Relaxed structures: I4/mcm Cr5B3(112) on P63/mmc Cr2AlC(0001)

2 cells of Cr5B3(112) on 14 of Cr2AlC(0001), with [3-1-1] along [01-10]; the film is strained by +3.7% and −2.1% in the plane and −0.2% along its normal. The learned potential PET-MAD placed the film on the substrate, for up to three pairs of terminations. DFT then relaxed up to 6 Å on each side of the interface, with the rest of the substrate held and the rest of the film rigid, and the same atoms of each slab alone.

The interface (28 Al, 48 B, 28 C and 136 Cr atoms), relaxed in r2SCAN+rVV10:
240
Lattice="-8.4727 -4.8917 0 2.8242 -9.7834 0 0 0 38.4" pbc="T T F"
Al -5.653 -13.038 7.447
Al -2.829 -13.038 7.447
Al -4.241 -10.593 7.447
Al -1.417 -10.593 7.447
Al 1.407 -10.593 7.447
Al -5.653 -8.147 7.447
Al -2.829 -8.147 7.447
Al -0.005 -8.147 7.447
Al -7.065 -5.701 7.447
Al -4.241 -5.701 7.447
Al -1.417 -5.701 7.447
Al 1.407 -5.701 7.447
Al -2.829 -3.255 7.447
Al -0.005 -3.255 7.447
Cr -4.236 -13.857 9.623
Cr -5.649 -11.411 9.623
Cr -2.824 -11.411 9.623
Cr 0 -11.411 9.623
Cr -7.061 -8.965 9.623
Cr -4.236 -8.965 9.623
Cr -1.412 -8.965 9.623
Cr 1.412 -8.965 9.623
Cr -5.649 -6.519 9.623
Cr -2.824 -6.519 9.623
Cr 0 -6.519 9.623
Cr -4.237 -4.074 9.623
Cr -1.412 -4.074 9.623
Cr 0 -1.628 9.623
C -4.236 -12.225 10.68
C -1.412 -12.225 10.68
C -5.649 -9.78 10.68
C -2.824 -9.78 10.68
C 0 -9.78 10.68
C 2.824 -9.78 10.68
C -7.061 -7.334 10.68
C -4.236 -7.334 10.68
C -1.412 -7.334 10.68
C 1.412 -7.334 10.68
C -5.649 -4.888 10.68
C -2.824 -4.888 10.68
C 0 -4.888 10.68
C -1.412 -2.442 10.68
Cr -5.647 -13.042 11.762
Cr -2.823 -13.042 11.762
Cr -4.235 -10.596 11.762
Cr -1.411 -10.596 11.762
Cr 1.413 -10.596 11.762
Cr -5.647 -8.15 11.762
Cr -2.823 -8.15 11.762
Cr 0.001 -8.15 11.762
Cr -7.06 -5.704 11.762
Cr -4.235 -5.704 11.762
Cr -1.411 -5.704 11.762
Cr 1.413 -5.704 11.762
Cr -2.823 -3.258 11.762
Cr 0.001 -3.258 11.762
Al -5.621 -11.409 13.831
Al -2.789 -11.369 13.834
Al -7.043 -8.956 13.845
Al -4.227 -8.934 13.85
Al -2.831 -6.551 13.836
Al 0 -6.553 13.843
Al -5.666 -6.535 13.838
Al -7.075 -4.092 13.821
Al -4.217 -4.104 13.817
Al -1.394 -4.099 13.835
Al -0.032 -1.617 13.845
Al -0.003 -11.381 13.854
Al 1.38 -8.97 13.851
Al -1.423 -8.948 13.868
Cr -5.618 -3.245 15.823
Cr -5.662 -13.097 15.891
Cr -4.172 -10.519 15.91
Cr -4.26 -5.789 15.928
Cr -1.447 -5.804 15.93
Cr -7.1 -5.74 15.935
Cr 1.418 -5.729 15.885
Cr -2.81 -3.235 15.878
Cr 0.007 -3.237 15.922
Cr 1.404 -10.559 16.017
Cr -1.364 -10.521 16.009
Cr -0.011 -8.203 16.023
Cr -5.627 -8.142 15.988
Cr -2.848 -8.148 16.065
C -4.173 -12.226 16.819
C -1.361 -12.196 16.921
C -5.669 -4.93 16.873
C -2.866 -4.935 16.913
C -0.016 -4.919 16.882
C -5.64 -9.775 16.977
C 1.423 -7.363 16.973
C -1.386 -2.437 16.997
C -5.648 -14.668 17.05
C -2.812 -9.714 17.117
C -1.449 -7.363 17.132
C -7.074 -7.337 17.055
C 0.039 -9.763 17.205
C -4.289 -7.359 17.157
Cr -5.555 -11.46 17.88
Cr -4.302 -4.062 17.9
Cr -1.454 -4.146 17.911
Cr -2.789 -11.407 18.018
Cr -7.099 -9.025 17.998
Cr -6.985 -4.04 17.974
Cr -5.705 -6.47 18.142
Cr 0.019 -6.517 18.053
Cr -2.79 -1.696 18.135
Cr -2.876 -6.493 18.201
Cr -0.015 -1.596 18.151
Cr -4.29 -9.028 18.302
Cr -1.383 -8.964 18.296
Cr 1.502 -8.896 18.301
B -4.913 -12.681 19.581
B -4.191 -10.99 19.593
B -1.857 -5.325 19.665
B -5.113 -5.089 19.729
B -1.097 -11.299 19.822
B 0.471 -7.621 19.816
B -1.255 -3.619 19.811
Cr -2.783 -12.693 19.875
B -6.484 -8.815 19.942
Cr 0.175 -5.17 19.941
Cr -6.289 -11.055 19.991
Cr -3.348 -3.78 19.977
B -3.524 -7.945 20.135
B -0.841 -0.634 20.076
Cr -7.276 -4.896 20.377
Cr -2.592 -9.865 20.47
Cr -1.549 -7.302 20.477
Cr 0.335 -2.503 20.488
Cr 0.062 -9.598 20.668
Cr -5.451 -7.08 20.687
Cr -4.799 -9.519 21.098
Cr 2.192 -8.4 21.065
Cr -3.417 -5.912 21.055
Cr -2.022 -2.161 21.062
Cr -4.219 -11.991 21.567
Cr -1.359 -4.625 21.676
Cr -5.311 -4.443 21.807
Cr -1.533 -11.692 21.85
Cr -7.147 -9.232 21.909
Cr 0.345 -6.878 21.855
B -6.095 -11.147 22.021
B -3.278 -3.811 22.014
Cr -3.41 -8.019 22.448
Cr -0.61 -0.697 22.412
B -4.516 -14.007 22.589
B 0.116 -10.567 22.618
B -3.09 -10.322 22.611
B 0.786 -8.874 22.614
B -5.502 -8.113 22.634
B -1.678 -6.661 22.642
B -4.842 -6.411 22.621
B -0.251 -2.955 22.624
Cr -1.323 -8.957 22.785
Cr -6.958 -6.5 22.78
B 1.374 -5.842 23.403
B -4.294 -3.395 23.381
Cr -6.053 -12.656 23.523
Cr -5.071 -10.104 23.54
Cr -3.235 -5.312 23.521
Cr -2.259 -2.756 23.524
Cr -3.403 -12.349 23.752
Cr -0.561 -5.002 23.772
Cr -1.314 -11.085 24.164
Cr -6.94 -8.636 24.182
Cr 0.098 -7.434 24.163
Cr -5.551 -4.986 24.164
Cr 0.771 -9.846 24.561
Cr -4.878 -7.401 24.561
Cr -3.178 -9.628 24.776
Cr -2.216 -7.106 24.78
Cr -7.865 -4.661 24.78
Cr -0.354 -2.291 24.776
B -1.159 -9.011 24.946
B -6.808 -6.565 24.946
Cr 1.513 -5.898 25.503
Cr -4.135 -3.452 25.503
B -3.416 -13.324 25.656
B -2.739 -11.609 25.656
B -5.199 -9.407 25.656
B 1.867 -8.189 25.656
B -0.592 -5.987 25.656
B -3.782 -5.743 25.656
B 0.086 -4.271 25.656
B -2.375 -2.069 25.656
Cr -4.844 -11.699 25.809
Cr -2.02 -4.362 25.809
B -2.168 -8.585 26.343
B -7.817 -6.139 26.343
Cr -1.111 -10.492 26.518
Cr -6.759 -8.046 26.518
Cr -0.147 -7.971 26.521
Cr -5.795 -5.525 26.521
Cr 1.553 -10.202 26.736
Cr -4.095 -7.756 26.736
Cr -3.437 -10.178 27.147
Cr -0.613 -2.84 27.147
Cr -4.84 -13.832 27.154
Cr -2.016 -6.494 27.154
Cr -2.732 -12.604 27.584
Cr 0.092 -5.266 27.584
Cr -5.764 -9.875 27.815
Cr 1.761 -7.469 27.808
Cr -3.888 -5.024 27.808
Cr -2.939 -2.537 27.815
B -4.701 -11.759 27.977
B -1.876 -4.421 27.977
Cr -2.016 -8.646 28.45
Cr -7.664 -6.2 28.45
B -1.664 -10.927 28.62
B 2.212 -9.472 28.636
B -4.118 -8.756 28.635
B -7.313 -8.482 28.62
B -0.263 -7.284 28.615
B -3.436 -7.026 28.636
B -5.911 -4.838 28.615
B -1.294 -1.418 28.635
Cr 0.122 -9.582 28.785
Cr -5.527 -7.136 28.785
Cr -4.631 -13.3 29.474
B -5.668 -11.36 29.537
Cr -3.632 -10.684 29.486
Cr -1.807 -5.963 29.474
B -2.844 -4.022 29.537
Cr -0.808 -3.346 29.486
Cr 0.802 -5.601 29.697
Cr -4.847 -3.155 29.697
Cr -5.639 -9.181 30.108
Cr 1.383 -8.054 30.092
Cr -4.265 -5.609 30.092
Cr -2.815 -1.843 30.108
Cr -3.382 -8.058 30.455
Cr -0.558 -0.721 30.455
Cr -1.759 -10.111 30.609
Cr -0.905 -7.881 30.572
Cr -7.408 -7.665 30.609
Cr -6.554 -5.435 30.572
B 0.308 -9.668 30.953
B -5.341 -7.222 30.953

The strained slab of I4/mcm Cr5B3(112) alone (48 B and 80 Cr atoms), relaxed in r2SCAN+rVV10:
128
Lattice="-8.4727 -4.8917 0 2.8242 -9.7834 0 0 0 25.6" pbc="T T F"
B -4.796 -12.651 7.112
B -4.145 -11.071 7.122
B -1.971 -5.313 7.112
B -1.32 -3.733 7.122
Cr -2.731 -12.627 7.282
Cr 0.093 -5.29 7.282
B -0.976 -11.353 7.368
B -6.624 -8.907 7.368
B 0.484 -7.49 7.364
B -5.165 -5.044 7.364
Cr -6.238 -11.097 7.476
Cr -3.414 -3.76 7.476
B -3.549 -7.993 7.835
B -0.725 -0.655 7.835
Cr -2.531 -9.91 8.014
Cr -1.563 -7.304 8.003
Cr -7.212 -4.859 8.003
Cr 0.293 -2.572 8.014
Cr 0.073 -9.559 8.243
Cr -5.575 -7.113 8.243
Cr -4.838 -9.536 8.469
Cr 2.18 -8.37 8.459
Cr -3.468 -5.924 8.459
Cr -2.013 -2.199 8.469
Cr -4.155 -12.001 9.098
Cr -1.331 -4.664 9.098
Cr -1.528 -11.72 9.359
Cr -7.176 -9.274 9.359
Cr 0.345 -6.847 9.36
Cr -5.303 -4.401 9.36
B -6.074 -11.164 9.488
B -3.25 -3.826 9.488
Cr -3.406 -8.044 9.992
Cr -0.582 -0.707 9.992
B -4.505 -13.996 10.142
B 0.14 -10.59 10.113
B -3.075 -10.329 10.132
B 0.816 -8.866 10.115
B -5.508 -8.144 10.113
B -1.681 -6.659 10.142
B -4.832 -6.42 10.115
B -0.25 -2.992 10.132
Cr -1.304 -8.96 10.278
Cr -6.953 -6.514 10.278
B 1.39 -5.845 10.892
B -4.259 -3.399 10.892
Cr -6.046 -12.66 10.996
Cr -5.065 -10.105 11.002
Cr -3.222 -5.323 10.996
Cr -2.241 -2.768 11.002
Cr -3.378 -12.348 11.267
Cr -0.554 -5.01 11.267
Cr -1.301 -11.083 11.658
Cr -6.95 -8.637 11.658
Cr 0.104 -7.44 11.662
Cr -5.544 -4.995 11.662
Cr 0.78 -9.854 12.058
Cr -4.868 -7.408 12.058
Cr -3.168 -9.636 12.274
Cr -2.206 -7.114 12.277
Cr -7.855 -4.668 12.277
Cr -0.344 -2.298 12.274
B -1.149 -9.018 12.444
B -6.798 -6.572 12.444
Cr 1.523 -5.905 13
Cr -4.125 -3.459 13
B -3.406 -13.332 13.154
B -2.729 -11.616 13.154
B -5.189 -9.414 13.154
B 1.877 -8.196 13.154
B -0.582 -5.994 13.154
B -3.772 -5.751 13.154
B 0.096 -4.279 13.154
B -2.365 -2.077 13.154
Cr -4.834 -11.706 13.306
Cr -2.01 -4.369 13.306
B -2.159 -8.592 13.841
B -7.807 -6.146 13.841
Cr -1.101 -10.499 14.016
Cr -6.749 -8.053 14.016
Cr -0.137 -7.978 14.019
Cr -5.785 -5.532 14.019
Cr 1.563 -10.21 14.233
Cr -4.085 -7.764 14.233
Cr -3.427 -10.185 14.645
Cr -0.603 -2.848 14.645
Cr -4.83 -13.839 14.652
Cr -2.006 -6.502 14.652
Cr -2.723 -12.611 15.082
Cr 0.102 -5.274 15.082
Cr -5.754 -9.882 15.313
Cr 1.771 -7.477 15.305
Cr -3.878 -5.031 15.305
Cr -2.93 -2.545 15.313
B -4.691 -11.766 15.475
B -1.867 -4.429 15.475
Cr -2.006 -8.653 15.948
Cr -7.654 -6.207 15.948
B -1.654 -10.935 16.118
B 2.222 -9.48 16.133
B -4.108 -8.763 16.133
B -7.303 -8.489 16.118
B -0.253 -7.291 16.113
B -3.427 -7.034 16.133
B -5.901 -4.845 16.113
B -1.284 -1.426 16.133
Cr 0.131 -9.589 16.283
Cr -5.517 -7.143 16.283
Cr -4.621 -13.308 16.972
B -5.658 -11.367 17.035
Cr -3.622 -10.691 16.983
Cr -1.797 -5.97 16.972
B -2.834 -4.03 17.035
Cr -0.798 -3.353 16.983
Cr 0.812 -5.608 17.195
Cr -4.837 -3.162 17.195
Cr -5.629 -9.188 17.606
Cr 1.393 -8.062 17.59
Cr -4.255 -5.616 17.59
Cr -2.805 -1.851 17.606
Cr -3.372 -8.065 17.952
Cr -0.548 -0.728 17.952
Cr -1.749 -10.119 18.107
Cr -0.896 -7.888 18.07
Cr -7.398 -7.673 18.107
Cr -6.544 -5.443 18.07
B 0.318 -9.675 18.451
B -5.331 -7.229 18.451

The interface (28 Al, 48 B, 28 C and 136 Cr atoms), relaxed in r2SCAN+rVV10:
240
Lattice="-8.4727 -4.8917 0 2.8242 -9.7834 0 0 0 38.4" pbc="T T F"
Al -5.653 -13.038 7.524
Al -2.829 -13.038 7.524
Al -4.241 -10.593 7.524
Al -1.417 -10.593 7.524
Al 1.407 -10.593 7.524
Al -5.653 -8.147 7.524
Al -2.829 -8.147 7.524
Al -0.005 -8.147 7.524
Al -7.065 -5.701 7.524
Al -4.241 -5.701 7.524
Al -1.417 -5.701 7.524
Al 1.407 -5.701 7.524
Al -2.829 -3.255 7.524
Al -0.005 -3.255 7.524
Cr -4.236 -13.857 9.7
Cr -5.649 -11.411 9.7
Cr -2.824 -11.411 9.7
Cr 0 -11.411 9.7
Cr -7.061 -8.965 9.7
Cr -4.236 -8.965 9.7
Cr -1.412 -8.965 9.7
Cr 1.412 -8.965 9.7
Cr -5.649 -6.519 9.7
Cr -2.824 -6.519 9.7
Cr 0 -6.519 9.7
Cr -4.237 -4.074 9.7
Cr -1.412 -4.074 9.7
Cr 0 -1.628 9.7
C -4.236 -12.225 10.758
C -1.412 -12.225 10.758
C -5.649 -9.78 10.758
C -2.824 -9.78 10.758
C 0 -9.78 10.758
C 2.824 -9.78 10.758
C -7.061 -7.334 10.758
C -4.236 -7.334 10.758
C -1.412 -7.334 10.758
C 1.412 -7.334 10.758
C -5.649 -4.888 10.758
C -2.824 -4.888 10.758
C 0 -4.888 10.758
C -1.412 -2.442 10.758
Cr -5.647 -13.042 11.839
Cr -2.823 -13.042 11.839
Cr -4.235 -10.596 11.839
Cr -1.411 -10.596 11.839
Cr 1.413 -10.596 11.839
Cr -5.647 -8.15 11.839
Cr -2.823 -8.15 11.839
Cr 0.001 -8.15 11.839
Cr -7.06 -5.704 11.839
Cr -4.235 -5.704 11.839
Cr -1.411 -5.704 11.839
Cr 1.413 -5.704 11.839
Cr -2.823 -3.258 11.839
Cr 0.001 -3.258 11.839
Al -5.62 -11.418 13.904
Al -2.806 -11.384 13.914
Al 0.005 -11.397 13.939
Al -1.438 -8.966 13.928
Al 1.4 -8.99 13.916
Al -7.048 -8.929 13.925
Al -4.245 -8.948 13.935
Al -2.831 -6.552 13.92
Al -5.653 -6.524 13.922
Al 0.003 -6.536 13.905
Al -7.059 -4.102 13.9
Al -4.19 -4.095 13.916
Al -1.392 -4.063 13.914
Al -0.014 -1.616 13.924
Cr 1.434 -5.682 15.925
Cr -5.623 -3.272 15.91
Cr -5.65 -13.111 15.965
Cr -4.209 -10.554 16.017
Cr -0.034 -8.219 15.999
Cr -4.22 -5.778 16.014
Cr -1.434 -5.729 15.964
Cr -2.754 -3.228 16.016
Cr 0.012 -3.184 16.026
Cr -1.412 -10.557 16.061
Cr -2.858 -8.178 16.109
Cr -5.628 -8.125 16.089
Cr -7.085 -5.753 16.056
Cr -1.382 -0.831 16.097
C -4.232 -12.242 16.933
C 0.019 -4.876 16.937
C -1.374 -12.195 16.997
C 1.425 -7.379 16.958
C -5.633 -4.922 16.981
C -2.797 -4.903 17.024
C -5.619 -9.758 17.076
C -1.43 -7.377 17.081
C -2.841 -9.781 17.218
C 0.005 -9.756 17.177
C -7.076 -7.31 17.181
C -8.458 -4.918 17.15
C -1.385 -2.42 17.213
C -4.232 -7.379 17.252
Cr 0.029 -6.542 17.949
Cr -5.666 -11.445 18.021
Cr -4.227 -4.071 18.012
Cr -2.845 -11.527 18.098
Cr -7.106 -8.99 18.121
Cr -6.982 -4.06 18.064
Cr -1.343 -4.126 18.125
Cr -0.014 -11.393 18.207
Cr 1.46 -8.941 18.195
Cr -5.649 -6.483 18.237
Cr -2.792 -6.477 18.197
Cr -4.297 -9.047 18.331
Cr -1.39 -8.973 18.283
Cr 0.041 -1.618 18.45
B -2.899 -13.07 19.6
B -0.178 -5.537 19.668
Cr 0.926 -7.497 19.949
Cr -4.893 -12.238 20.015
Cr -6.534 -10.203 19.965
Cr -4.688 -5.167 19.978
Cr -3.732 -2.749 19.963
Cr -2.196 -4.877 20.091
Cr -2.696 -10.967 20.324
Cr -1.362 -7.261 20.293
Cr -6.963 -4.934 20.305
Cr 0.103 -3.614 20.357
Cr -6.338 -7.38 20.594
Cr -0.636 -9.735 20.671
B -2.622 -8.899 20.857
B 0.199 -1.57 20.946
Cr 1.988 -9.447 20.971
Cr -3.692 -7.035 20.965
Cr -1.819 -2.194 20.954
Cr -4.646 -9.563 21.054
B -4.865 -13.263 21.84
Cr 0.02 -5.768 21.775
Cr -5.598 -3.347 21.752
B -1.005 -11.722 21.909
B -4.168 -11.508 21.858
B -6.661 -9.301 21.898
B 0.404 -8.113 21.91
B -2.066 -5.931 21.881
B -5.264 -5.709 21.915
B -1.371 -4.144 21.875
Cr -6.29 -11.625 22.088
Cr -3.496 -4.282 22.107
B -3.624 -8.49 22.537
B -0.805 -1.157 22.514
Cr -2.559 -10.358 22.722
Cr -1.623 -7.902 22.701
Cr -7.274 -5.468 22.709
Cr 0.258 -3.035 22.705
Cr 0.095 -10.103 22.94
Cr -5.563 -7.671 22.954
Cr -4.867 -10.094 23.383
Cr 2.179 -8.874 23.354
Cr -3.475 -6.431 23.368
Cr -2.057 -2.736 23.369
Cr -4.225 -12.514 23.775
Cr -1.409 -5.163 23.79
Cr -1.567 -12.209 24.005
Cr 0.296 -7.397 23.995
Cr -5.358 -4.961 24.003
Cr 1.26 -4.873 24.002
B -6.152 -11.678 24.182
B -3.332 -4.335 24.189
Cr -3.481 -8.551 24.706
Cr -0.66 -1.215 24.69
B 0.058 -11.094 24.867
B -3.132 -10.851 24.867
B 0.736 -9.379 24.867
B -5.59 -8.648 24.867
B -1.725 -7.177 24.868
B -4.913 -6.933 24.867
B -7.374 -4.731 24.868
B -0.307 -3.513 24.867
Cr -1.37 -9.469 25.02
Cr -7.019 -7.023 25.02
B 1.301 -6.355 25.578
B -4.347 -3.909 25.578
Cr -5.153 -10.631 25.749
Cr 2.357 -8.258 25.744
Cr -3.292 -5.812 25.744
Cr -2.329 -3.294 25.749
Cr -3.452 -12.857 25.965
Cr -0.628 -5.52 25.965
Cr -1.375 -11.621 26.354
Cr -7.023 -9.175 26.354
Cr 0.042 -7.933 26.353
Cr -5.607 -5.487 26.353
Cr 0.73 -10.367 26.761
Cr -4.919 -7.921 26.761
Cr -3.252 -10.172 27.006
Cr -2.269 -7.6 27.016
Cr -7.917 -5.154 27.016
Cr -0.428 -2.835 27.006
B -1.232 -9.528 27.119
B -6.881 -7.082 27.119
Cr 1.472 -6.422 27.738
Cr -4.176 -3.976 27.738
B -2.801 -12.128 27.897
B -5.231 -9.952 27.891
B 1.843 -8.709 27.889
B -0.653 -6.515 27.901
B -3.806 -6.264 27.889
B 0.023 -4.791 27.897
B -6.301 -4.07 27.901
B -2.407 -2.615 27.891
Cr -4.902 -12.223 28.016
Cr -2.077 -4.886 28.016
B -2.234 -9.11 28.53
B -7.883 -6.664 28.53
Cr -1.121 -11.01 28.636
Cr -6.77 -8.564 28.636
Cr -0.172 -8.536 28.644
Cr -5.82 -6.09 28.644
Cr -4.156 -8.269 28.89
Cr -1.332 -0.932 28.89
Cr -3.482 -10.733 29.536
Cr -2.022 -6.995 29.549
Cr -7.67 -4.55 29.549
Cr -0.658 -3.396 29.536
Cr 0.099 -5.82 29.799
Cr -5.55 -3.374 29.799
Cr -5.774 -10.355 30.03
Cr 1.722 -8.082 30.047
Cr -3.926 -5.636 30.047
Cr -2.95 -3.017 30.03
B -4.775 -12.272 30.162
B -1.951 -4.935 30.162
B -1.683 -11.359 30.624
Cr -2.061 -9.18 30.564
B -0.331 -7.89 30.631
Cr -7.71 -6.734 30.564
B -5.98 -5.444 30.631
B 1.141 -4.022 30.624
Cr 0.051 -10.086 30.77
Cr -5.598 -7.64 30.77
B 2.117 -10.069 30.869
B -4.173 -9.186 30.861
B -3.532 -7.623 30.869
B -1.349 -1.849 30.861

The strained slab of I4/mcm Cr5B3(112) alone (48 B and 80 Cr atoms), relaxed in r2SCAN+rVV10:
128
Lattice="-8.4727 -4.8917 0 2.8242 -9.7834 0 0 0 25.6" pbc="T T F"
B -2.956 -13.061 7.123
B -0.132 -5.724 7.123
Cr -6.544 -10.192 7.491
Cr 1.085 -7.498 7.518
Cr -4.564 -5.053 7.518
Cr -3.72 -2.854 7.491
Cr -4.911 -12.215 7.607
Cr -2.086 -4.878 7.607
Cr -2.675 -11.07 7.963
Cr -1.24 -7.339 7.985
Cr -6.889 -4.893 7.985
Cr 0.15 -3.732 7.963
Cr -0.643 -9.767 8.402
Cr -6.292 -7.321 8.402
B -2.629 -8.92 8.486
B 0.195 -1.582 8.486
Cr -4.65 -9.566 8.622
Cr 1.975 -9.459 8.614
Cr -3.674 -7.013 8.614
Cr -1.826 -2.229 8.622
Cr 0.059 -5.79 9.321
Cr -5.589 -3.345 9.321
B -4.859 -13.252 9.423
B -4.171 -11.517 9.43
B -2.035 -5.915 9.423
B -1.347 -4.179 9.43
B -0.993 -11.774 9.458
B -6.641 -9.328 9.458
B 0.427 -8.097 9.465
B -5.221 -5.651 9.465
Cr -6.281 -11.622 9.633
Cr -3.457 -4.285 9.633
B -3.595 -8.51 10.113
B -0.771 -1.172 10.113
Cr -2.542 -10.4 10.293
Cr -1.591 -7.905 10.284
Cr -7.239 -5.459 10.284
Cr 0.282 -3.063 10.293
Cr 0.1 -10.117 10.538
Cr -5.549 -7.672 10.538
Cr 2.201 -8.879 10.947
Cr -3.447 -6.433 10.947
Cr -4.85 -10.094 10.954
Cr -2.026 -2.756 10.954
Cr -4.206 -12.513 11.353
Cr -1.382 -5.175 11.353
Cr -1.542 -12.22 11.584
Cr 0.32 -7.404 11.578
Cr -5.329 -4.958 11.578
Cr 1.282 -4.882 11.584
B -6.133 -11.68 11.754
B -3.309 -4.343 11.754
Cr -3.461 -8.556 12.285
Cr -0.637 -1.219 12.285
B 0.086 -11.103 12.451
B -3.104 -10.859 12.451
B 0.763 -9.387 12.451
B -5.563 -8.657 12.451
B -1.698 -7.185 12.451
B -4.885 -6.941 12.451
B -7.346 -4.739 12.451
B -0.28 -3.522 12.451
Cr -1.343 -9.477 12.604
Cr -6.991 -7.032 12.604
B 1.329 -6.364 13.161
B -4.32 -3.918 13.161
Cr -5.125 -10.64 13.333
Cr 2.384 -8.267 13.328
Cr -3.265 -5.821 13.328
Cr -2.301 -3.302 13.333
Cr -3.425 -12.866 13.548
Cr -0.601 -5.528 13.548
Cr -1.348 -11.63 13.938
Cr -6.996 -9.184 13.938
Cr 0.069 -7.941 13.936
Cr -5.579 -5.495 13.936
Cr 0.757 -10.375 14.344
Cr -4.891 -7.929 14.344
Cr -3.225 -10.181 14.59
Cr -2.242 -7.609 14.599
Cr -7.89 -5.163 14.599
Cr -0.401 -2.843 14.59
B -1.205 -9.536 14.703
B -6.854 -7.09 14.703
Cr 1.499 -6.431 15.322
Cr -4.149 -3.985 15.322
B -2.774 -12.137 15.48
B -5.204 -9.961 15.475
B 1.87 -8.718 15.472
B -0.625 -6.524 15.485
B -3.779 -6.272 15.472
B 0.05 -4.799 15.48
B -6.274 -4.078 15.485
B -2.38 -2.623 15.475
Cr -4.874 -12.232 15.6
Cr -2.05 -4.894 15.6
B -2.207 -9.119 16.114
B -7.855 -6.673 16.114
Cr -1.094 -11.019 16.219
Cr -6.742 -8.573 16.219
Cr -0.145 -8.544 16.228
Cr -5.793 -6.099 16.228
Cr -4.129 -8.278 16.474
Cr -1.305 -0.94 16.474
Cr -3.455 -10.742 17.119
Cr -1.994 -7.004 17.132
Cr -7.643 -4.558 17.132
Cr -0.631 -3.404 17.119
Cr 0.126 -5.829 17.383
Cr -5.523 -3.383 17.383
Cr -5.746 -10.363 17.613
Cr 1.75 -8.09 17.63
Cr -3.899 -5.645 17.63
Cr -2.922 -3.026 17.613
B -4.748 -12.281 17.745
B -1.923 -4.943 17.745
Cr -2.034 -9.189 18.147
Cr -7.683 -6.743 18.147
B -1.656 -11.368 18.208
B -7.304 -8.922 18.208
B -0.304 -7.898 18.214
B -5.953 -5.452 18.214
Cr 0.078 -10.094 18.353
B -4.146 -9.195 18.445
Cr -5.571 -7.649 18.353
B -1.322 -1.857 18.445
B 2.144 -10.077 18.452
B -3.505 -7.631 18.452
